Relaxed crystal structures

ZrNi3 (Pm-3m), no spin, relaxed in r2SCAN:
{"group": "Pm-3m", "cell": {"a": 3.717}, "sites": [["Ni", "3c", 0, 0.5, 0.5], ["Zr", "1a", 0, 0, 0]]}

TiNi3 (P63/mmc), relaxed in r2SCAN:
{"group": "P6_3/mmc", "cell": {"a": 5.05, "c": 12.371}, "sites": [["Ti", "2b", 0, 0, 0.25], ["Ti", "4f", "1/3", "2/3", 0.0878], ["Ni", "6h", 0.5063, 0.0126, 0.25], ["Ni", "12k", 0.8337, 0.6674, 0.0822]]}

ZrNi3 (R-3m), no spin, relaxed in r2SCAN:
{"group": "R-3m", "cell": {"a": 5.271, "c": 19.174}, "sites": [["Zr", "3a", 0, 0, 0], ["Zr", "6c", 0, 0, 0.2183], ["Ni", "9e", 0.5, 0, 0], ["Ni", "18h", 0.4873, 0.5127, 0.2235]]}

NbNi3 (I4/mmm), no spin, relaxed in r2SCAN:
{"group": "I4/mmm", "cell": {"a": 3.606, "c": 7.416}, "sites": [["Nb", "2a", 0, 0, 0], ["Ni", "2b", 0, 0, 0.5], ["Ni", "4d", 0, 0.5, 0.25]]}

TiNi3 (P63/mmc), no spin, relaxed in r2SCAN:
{"group": "P6_3/mmc", "cell": {"a": 5.054, "c": 4.121}, "sites": [["Ti", "2c", "1/3", "2/3", 0.25], ["Ni", "6h", 0.8383, 0.6766, 0.25]]}

ZrNi3 (P63/mmc), relaxed in r2SCAN:
{"group": "P6_3/mmc", "cell": {"a": 5.263, "c": 12.823}, "sites": [["Zr", "2b", 0, 0, 0.25], ["Zr", "4f", "1/3", "2/3", 0.0889], ["Ni", "6h", 0.5135, 0.027, 0.25], ["Ni", "12k", 0.8336, 0.6672, 0.0813]]}

TiNi3 (P63/mmc), relaxed in PBEsol:
{"group": "P6_3/mmc", "cell": {"a": 5.033, "c": 8.211}, "sites": [["Ti", "2a", 0, 0, 0], ["Ti", "2c", "1/3", "2/3", 0.25], ["Ni", "6g", 0.5, 0, 0], ["Ni", "6h", 0.8281, 0.6562, 0.25]]}
